Relaxed structures from a DFT study of P at the coincidence interface of Cu(111) with O-terminated α-quartz SiO2(0001)

They can include metastable forms and reference structures, such as a clean host or a free molecule. Learned potentials proposed many of the starting structures, and made any amorphous part.

A periodic cell (Cu86O36PSi15), relaxed in r2SCAN with the first 21 atoms held:
138
Lattice="7.585 4.3792 0 -7.585 4.3792 0 0.9284 1.6236 25.1475" pbc="T T T"
Si -5.202 5.273 21.644
Si -0.145 5.273 21.644
Si 4.911 5.273 21.644
O -0.626 3.957 22.442
O 4.431 3.957 22.442
O 1.903 8.336 22.442
O -5.014 6.44 22.781
O 0.042 6.44 22.781
O 5.099 6.44 22.781
Cu -2.304 3.803 23.806
Cu 2.752 3.803 23.806
Cu 0.224 8.182 23.806
Cu 0.218 3.717 24.172
Cu -6.228 5.935 24.248
Cu -3.625 5.899 24.156
Cu -1.172 5.935 24.248
Cu 1.432 5.899 24.156
Cu 3.885 5.936 24.248
Cu 6.489 5.899 24.156
Cu -2.31 8.096 24.172
Cu 2.747 8.097 24.172
Cu -2.049 1.408 1.005
Cu 0.507 1.425 1.02
Cu -3.322 3.568 0.989
Cu 1.735 3.568 0.989
Cu -4.578 5.786 1.009
Cu -2.024 5.805 1.022
Cu 0.478 5.787 1.005
Cu 3.034 5.806 1.021
Cu -0.794 7.948 0.991
Cu -5.83 3.58 1.074
Cu -0.772 3.579 1.073
Cu 4.282 3.578 1.075
Cu -2.057 2.868 3.083
Cu 0.492 2.868 3.11
Cu 2.997 2.866 3.091
Cu -5.838 5.063 3.086
Cu -3.314 5.054 3.078
Cu -0.781 5.063 3.078
Cu 1.746 5.057 3.069
Cu 4.277 5.064 3.078
Cu 6.803 5.055 3.075
Cu -2.041 7.247 3.11
Cu 0.471 7.248 3.088
Cu 3.018 7.252 3.111
Cu -0.796 2.145 5.144
Cu -2.052 4.337 5.136
Cu 0.475 4.345 5.147
Cu 3.002 4.341 5.134
Cu 1.733 6.524 5.145
Cu 0.47 8.715 5.148
Cu 1.742 2.143 5.176
Cu -4.586 4.343 5.171
Cu 5.527 4.341 5.153
Cu -3.328 6.522 5.151
Cu -0.789 6.522 5.16
Cu 4.274 6.524 5.156
Cu 0.459 1.416 7.201
Cu -3.291 3.606 7.21
Cu -0.791 3.61 7.195
Cu 1.746 3.639 7.209
Cu 4.254 3.606 7.2
Cu -2.065 5.794 7.201
Cu 0.474 5.807 7.24
Cu 3.003 5.802 7.195
Cu 5.537 5.8 7.241
Cu -0.807 7.982 7.216
Cu 1.724 7.982 7.204
Cu -4.589 5.798 7.271
Cu 0.46 2.885 9.22
Cu -2.067 7.259 9.242
Cu 2.995 7.254 9.222
Cu -2.03 2.886 9.334
Cu 3.035 2.907 9.327
P -5.9 5.039 9.271
Cu -3.282 5.092 9.327
Cu -0.813 5.061 9.252
Cu 1.753 5.095 9.327
Cu 4.243 5.064 9.252
Cu 6.83 5.09 9.339
Cu 0.501 7.284 9.342
Cu 1.678 2.085 11.177
Cu -4.676 4.335 11.181
Cu 0.398 4.326 11.211
Cu 5.456 4.342 11.219
Cu -0.844 6.474 11.219
Cu 4.204 6.484 11.213
Cu -2.135 4.311 11.443
Cu 2.937 4.294 11.44
Cu -0.854 2.153 11.496
Cu -3.349 6.529 11.491
Cu 1.691 6.496 11.491
Cu 0.382 8.666 11.498
Cu 1.077 3.218 13.287
Cu -1.487 7.617 13.317
Cu 3.554 7.637 13.29
O -2.447 4.137 13.439
O 2.629 4.15 13.434
O -0.489 2.308 13.498
O -3.038 6.681 13.511
O 2.012 6.686 13.501
O 0.086 8.52 13.463
Si -2.65 5.403 14.423
Si 2.407 5.412 14.418
Si 7.465 5.418 14.432
O 1.264 1.397 15.204
O -1.266 5.762 15.196
O 3.784 5.78 15.197
O -3.801 5.043 15.507
O 1.255 5.041 15.497
O 6.308 5.069 15.51
Si -5.194 5.318 16.274
Si -0.138 5.312 16.266
Si 4.909 5.329 16.271
O -0.595 3.934 16.965
O 4.457 3.945 16.963
O 1.93 8.318 16.967
O -5.014 6.502 17.348
O 0.04 6.5 17.338
O 5.082 6.511 17.349
Si -1.554 3.229 18.065
Si 3.506 3.23 18.064
Si 0.973 7.604 18.063
O -2.504 4.348 18.73
O 2.55 4.343 18.73
O 0.018 8.718 18.73
O -0.617 2.5 19.154
O -3.138 6.889 19.155
O 1.911 6.882 19.156
Si -2.664 5.508 19.852
Si 2.391 5.503 19.853
Si 7.447 5.5 19.851
O -6.29 5.755 20.543
O -1.231 5.761 20.545
O 3.824 5.758 20.544
O -3.771 5.03 20.919
O 1.286 5.025 20.922
O 6.342 5.025 20.922

A slab (Cu86O36PSi15), relaxed in r2SCAN with the first 21 atoms held:
138
Lattice="7.585 4.3792 0 -7.585 4.3792 0 0 0 38.24" pbc="T T F"
Si -5.202 5.273 15.037
Si -0.145 5.273 15.037
Si 4.911 5.273 15.037
O -5.682 3.957 15.834
O -0.626 3.957 15.834
O 4.431 3.957 15.834
O -2.486 2.061 16.173
O 2.571 2.061 16.173
O 0.042 6.44 16.173
Cu -2.304 3.803 17.198
Cu 2.752 3.803 17.198
Cu 0.224 8.182 17.198
Cu -1.096 1.52 17.548
Cu -3.625 5.899 17.548
Cu 1.432 5.899 17.548
Cu 1.357 1.556 17.64
Cu -4.838 3.718 17.564
Cu 0.218 3.717 17.564
Cu 5.275 3.717 17.564
Cu -1.172 5.935 17.64
Cu 3.885 5.936 17.64
O -0.527 1.846 6.504
O -3.056 6.227 6.504
O 2 6.227 6.504
O -0.756 3.024 7.581
O 4.3 3.026 7.582
O 1.771 7.404 7.582
Si -0.22 1.567 8.068
Si -2.748 5.948 8.068
Si 2.309 5.947 8.068
O 1.273 1.399 8.598
O -1.255 5.78 8.597
O 3.801 5.78 8.598
O -3.752 5.071 8.975
O 1.304 5.071 8.975
O 6.361 5.07 8.974
Si -5.201 5.306 9.664
Si -0.144 5.306 9.664
Si 4.912 5.306 9.664
O -5.659 3.917 10.357
O -0.603 3.918 10.357
O 4.453 3.918 10.357
O -2.515 2.098 10.773
O 2.541 2.099 10.773
O 0.012 6.479 10.773
Si -1.568 3.216 11.454
Si 3.488 3.216 11.454
Si 0.96 7.595 11.454
O -2.508 4.34 12.132
O 2.549 4.34 12.132
O 0.021 8.72 12.131
O -0.624 2.505 12.558
O -3.152 6.884 12.557
O 1.904 6.883 12.558
Si -0.14 1.125 13.243
Si -2.668 5.504 13.243
Si 2.389 5.504 13.243
O -1.239 5.76 13.949
O 3.818 5.76 13.95
O 1.289 1.381 13.95
O -3.767 5.027 14.327
O 1.29 5.026 14.328
O 6.346 5.027 14.327
Cu 0.135 0.807 19.529
Cu -1.121 3.027 19.549
Cu -2.391 5.186 19.531
Cu 2.665 5.188 19.529
Cu -3.622 3.045 19.564
Cu 1.438 3.045 19.562
Cu 3.937 3.026 19.55
Cu -4.901 5.201 19.616
Cu 0.157 5.199 19.617
Cu 5.213 5.199 19.615
Cu -1.09 7.425 19.563
Cu 1.411 7.406 19.55
Cu -2.38 2.299 21.625
Cu 0.149 2.291 21.612
Cu 2.68 2.298 21.633
Cu -6.182 4.484 21.629
Cu -3.634 4.487 21.648
Cu -1.123 4.482 21.633
Cu 1.425 4.482 21.65
Cu 3.932 4.481 21.631
Cu -2.375 6.671 21.613
Cu 0.154 6.678 21.625
Cu 2.679 6.669 21.617
Cu 6.478 4.485 21.653
Cu -1.119 1.575 23.693
Cu 1.411 1.571 23.692
Cu 2.684 3.749 23.718
Cu -4.906 3.755 23.683
Cu -2.372 3.755 23.703
Cu 0.152 3.752 23.693
Cu 5.206 3.752 23.694
Cu -1.104 5.95 23.689
Cu 1.42 5.944 23.697
Cu 3.944 5.941 23.695
Cu -3.633 5.953 23.696
Cu 0.154 8.132 23.704
Cu 0.138 0.846 25.746
Cu -3.64 3.023 25.749
Cu -4.904 5.228 25.735
Cu -2.36 5.227 25.747
Cu -1.113 3.028 25.772
Cu 1.414 3.027 25.785
Cu 3.949 3.028 25.792
Cu 0.16 5.213 25.765
Cu 2.683 5.21 25.772
Cu 5.202 5.214 25.768
Cu -1.111 7.407 25.767
Cu 1.419 7.402 25.753
Cu -2.385 2.289 27.842
Cu 0.149 2.298 27.835
Cu -6.176 4.505 27.765
Cu -3.626 4.504 27.763
Cu -1.1 4.49 27.815
Cu 6.468 4.488 27.817
Cu -2.365 6.675 27.837
Cu 0.167 6.668 27.84
Cu 2.685 6.668 27.816
Cu 2.684 2.296 27.855
Cu 1.425 4.5 27.862
Cu 3.945 4.502 27.868
Cu -4.904 3.802 29.725
Cu -2.313 3.761 29.833
Cu 0.096 8.14 29.835
Cu -1.091 1.56 29.898
Cu 1.404 1.592 29.912
Cu 0.162 3.764 29.874
Cu 2.685 3.755 29.902
Cu 5.203 3.765 29.877
Cu -1.129 5.94 29.9
Cu -3.624 5.967 29.913
Cu 1.402 5.963 29.989
Cu 3.965 5.967 30.005
Cu -6.162 4.291 31.733
Cu -3.642 4.269 31.732
P 2.667 6.795 31.742

A slab (Cu87O36PSi15), relaxed in r2SCAN with the first 21 atoms held:
139
Lattice="7.585 4.3792 0 -7.585 4.3792 0 0 0 38.24" pbc="T T F"
Si -5.202 5.273 15.037
Si -0.145 5.273 15.037
Si 4.911 5.273 15.037
O -5.682 3.957 15.834
O -0.626 3.957 15.834
O 4.431 3.957 15.834
O -2.486 2.061 16.173
O 2.571 2.061 16.173
O 0.042 6.44 16.173
Cu -2.304 3.803 17.198
Cu 2.752 3.803 17.198
Cu 0.224 8.182 17.198
Cu -1.096 1.52 17.548
Cu -3.625 5.899 17.548
Cu 1.432 5.899 17.548
Cu 1.357 1.556 17.64
Cu -4.838 3.718 17.564
Cu 0.218 3.717 17.564
Cu 5.275 3.717 17.564
Cu -1.172 5.935 17.64
Cu 3.885 5.936 17.64
O -0.529 1.844 6.507
O -3.055 6.223 6.508
O 1.999 6.223 6.508
O -0.757 3.023 7.584
O 4.3 3.023 7.584
O 1.77 7.402 7.584
Si -0.22 1.567 8.071
Si -2.748 5.945 8.072
Si 2.309 5.945 8.071
O 1.273 1.4 8.601
O -1.255 5.779 8.603
O 3.801 5.779 8.601
O -3.752 5.069 8.978
O 1.305 5.069 8.979
O 6.361 5.07 8.979
Si -5.202 5.304 9.667
Si -0.144 5.303 9.668
Si 4.912 5.304 9.667
O -5.661 3.916 10.358
O -0.603 3.914 10.359
O 4.453 3.916 10.358
O -2.517 2.097 10.777
O 2.54 2.097 10.777
O 0.012 6.475 10.778
Si -1.57 3.215 11.457
Si 3.487 3.215 11.456
Si 0.959 7.594 11.456
O -2.507 4.341 12.131
O 2.548 4.341 12.131
O 0.02 8.719 12.132
O -0.625 2.504 12.561
O -3.153 6.884 12.56
O 1.904 6.885 12.56
Si -0.14 1.125 13.244
Si -2.668 5.505 13.244
Si 2.389 5.505 13.244
O 1.289 1.38 13.95
O -1.238 5.76 13.949
O 3.818 5.76 13.949
O -3.767 5.026 14.327
O 1.29 5.026 14.328
O 6.346 5.025 14.328
Cu 0.138 0.81 19.531
Cu -1.115 3.028 19.55
Cu 3.941 3.027 19.55
Cu -2.39 5.189 19.532
Cu 2.666 5.188 19.531
Cu 1.411 7.407 19.55
Cu -3.618 3.048 19.563
Cu 1.436 3.045 19.561
Cu -4.898 5.2 19.616
Cu 0.161 5.2 19.615
Cu 5.213 5.2 19.614
Cu -1.089 7.427 19.561
Cu -2.372 2.302 21.625
Cu 0.153 2.294 21.623
Cu 2.684 2.3 21.624
Cu -6.178 4.484 21.627
Cu -1.117 4.486 21.629
Cu 3.936 4.482 21.635
Cu -2.37 6.674 21.617
Cu 0.155 6.679 21.626
Cu 2.682 6.671 21.615
Cu -3.629 4.488 21.652
Cu 1.427 4.482 21.654
Cu 6.48 4.489 21.653
Cu -1.111 1.578 23.706
Cu 1.425 1.567 23.685
Cu 2.692 3.748 23.714
Cu -4.9 3.758 23.683
Cu -2.361 3.759 23.705
Cu 0.155 3.756 23.698
Cu 5.211 3.757 23.698
Cu -1.102 5.95 23.698
Cu 1.421 5.948 23.696
Cu -3.628 5.956 23.698
Cu 3.95 5.95 23.686
Cu 0.157 8.135 23.703
Cu -3.628 3.032 25.744
Cu -4.893 5.223 25.746
Cu 0.157 0.847 25.751
Cu -1.102 3.038 25.791
Cu 1.422 3.019 25.764
Cu 3.961 3.026 25.791
Cu -2.358 5.226 25.772
Cu 0.159 5.216 25.771
Cu 2.692 5.215 25.751
Cu 5.207 5.224 25.765
Cu -1.109 7.41 25.77
Cu 1.423 7.409 25.75
Cu -2.37 2.314 27.83
Cu 0.165 2.301 27.839
Cu 2.698 2.291 27.831
Cu -6.161 4.494 27.799
Cu -3.621 4.496 27.796
Cu 1.436 4.478 27.812
Cu 3.956 4.492 27.838
Cu 6.477 4.505 27.813
Cu 0.16 6.68 27.823
Cu 2.692 6.677 27.798
Cu -1.096 4.516 27.88
Cu -2.341 6.674 27.88
Cu -4.87 3.776 29.8
Cu 1.426 5.88 29.846
Cu 0.099 8.177 29.849
Cu -1.096 1.588 29.885
Cu 1.436 1.604 29.892
Cu 0.167 3.735 29.884
Cu -2.341 3.755 29.902
Cu 2.706 3.759 29.887
Cu 5.197 3.779 29.884
Cu 3.987 5.943 29.889
Cu -3.623 5.975 29.9
Cu -1.105 5.95 30.074
P 0.365 6.793 31.696
Cu -6.166 4.436 31.793
Cu -3.704 4.452 31.784
Cu 2.644 6.7 31.791

A slab (Cu87O36PSi15), relaxed in r2SCAN with the first 21 atoms held:
139
Lattice="7.585 4.3792 0 -7.585 4.3792 0 0 0 38.24" pbc="T T F"
Si -5.202 5.273 15.037
Si -0.145 5.273 15.037
Si 4.911 5.273 15.037
O -5.682 3.957 15.834
O -0.626 3.957 15.834
O 4.431 3.957 15.834
O -2.486 2.061 16.173
O 2.571 2.061 16.173
O 0.042 6.44 16.173
Cu -2.304 3.803 17.198
Cu 2.752 3.803 17.198
Cu 0.224 8.182 17.198
Cu -1.096 1.52 17.548
Cu -3.625 5.899 17.548
Cu 1.432 5.899 17.548
Cu 1.357 1.556 17.64
Cu -4.838 3.718 17.564
Cu 0.218 3.717 17.564
Cu 5.275 3.717 17.564
Cu -1.172 5.935 17.64
Cu 3.885 5.936 17.64
O -0.529 1.845 6.505
O -3.056 6.226 6.505
O 2 6.224 6.504
O -0.757 3.024 7.581
O 4.298 3.025 7.582
O 1.77 7.402 7.581
Si -0.22 1.567 8.069
Si -2.749 5.948 8.069
Si 2.308 5.946 8.068
O 1.272 1.399 8.598
O -1.256 5.782 8.6
O 3.8 5.779 8.599
O -3.753 5.07 8.975
O 1.303 5.069 8.975
O 6.36 5.07 8.976
Si -5.202 5.305 9.665
Si -0.145 5.305 9.665
Si 4.911 5.305 9.665
O -5.66 3.916 10.357
O -0.605 3.916 10.356
O 4.453 3.916 10.357
O -2.517 2.097 10.775
O 2.54 2.098 10.774
O 0.013 6.475 10.776
Si -1.569 3.215 11.455
Si 3.487 3.215 11.455
Si 0.96 7.594 11.455
O -2.507 4.339 12.132
O 2.549 4.34 12.131
O 0.021 8.718 12.132
O -0.624 2.504 12.557
O -3.153 6.883 12.558
O 1.905 6.884 12.559
Si -0.14 1.124 13.243
Si -2.668 5.504 13.243
Si 2.389 5.504 13.243
O 1.289 1.38 13.95
O -1.238 5.76 13.949
O 3.818 5.76 13.949
O -3.767 5.026 14.327
O 1.29 5.026 14.328
O 6.346 5.026 14.327
Cu 0.138 0.808 19.529
Cu 3.941 3.024 19.549
Cu -2.39 5.188 19.532
Cu 2.667 5.185 19.531
Cu 1.412 7.405 19.549
Cu -3.617 3.045 19.56
Cu -1.116 3.025 19.553
Cu 1.437 3.041 19.562
Cu -4.899 5.198 19.616
Cu 0.16 5.198 19.615
Cu 5.215 5.197 19.615
Cu -1.092 7.425 19.563
Cu -2.373 2.295 21.626
Cu 0.154 2.287 21.624
Cu 2.684 2.295 21.626
Cu -6.179 4.48 21.629
Cu -3.63 4.482 21.647
Cu -1.118 4.482 21.63
Cu 1.427 4.479 21.65
Cu 3.937 4.477 21.634
Cu -2.373 6.669 21.623
Cu 0.154 6.677 21.624
Cu 2.685 6.668 21.615
Cu 6.482 4.484 21.654
Cu -1.109 1.568 23.708
Cu 1.423 1.558 23.694
Cu 2.689 3.742 23.709
Cu -4.899 3.753 23.683
Cu -2.361 3.751 23.698
Cu 0.158 3.75 23.694
Cu 5.212 3.752 23.701
Cu -3.633 5.945 23.699
Cu -1.101 5.947 23.697
Cu 1.423 5.945 23.687
Cu 3.956 5.939 23.691
Cu 0.158 8.131 23.707
Cu -3.624 3.026 25.737
Cu 2.692 5.206 25.746
Cu 1.425 7.402 25.748
Cu 0.154 0.835 25.775
Cu -1.099 3.027 25.776
Cu 1.418 3.007 25.763
Cu 3.954 3.017 25.784
Cu -4.897 5.209 25.763
Cu -2.362 5.216 25.756
Cu 0.166 5.212 25.757
Cu 5.214 5.209 25.786
Cu -1.109 7.407 25.774
Cu -2.36 2.302 27.817
Cu 2.683 2.282 27.833
Cu -6.163 4.471 27.821
Cu -3.613 4.489 27.803
Cu -1.082 4.499 27.835
Cu 1.431 4.459 27.804
Cu 3.941 4.481 27.845
Cu 0.167 6.678 27.817
Cu 2.708 6.673 27.777
Cu 0.151 2.309 27.867
Cu 6.489 4.479 27.86
Cu -2.361 6.664 27.851
Cu -4.874 3.745 29.811
Cu -2.325 3.754 29.848
Cu 1.509 5.894 29.772
Cu -1.117 1.565 29.913
Cu 1.388 1.571 29.874
Cu 2.7 3.711 29.915
Cu 5.204 3.761 29.883
Cu -3.646 5.949 29.907
Cu 3.995 5.921 29.883
Cu -1.155 5.985 29.932
Cu 0.153 8.136 29.94
Cu 0.178 3.75 30.001
P 0.243 5.417 31.589
Cu -3.599 3.089 31.757
Cu -5.036 5.066 31.77
Cu 1.572 7.2 31.813
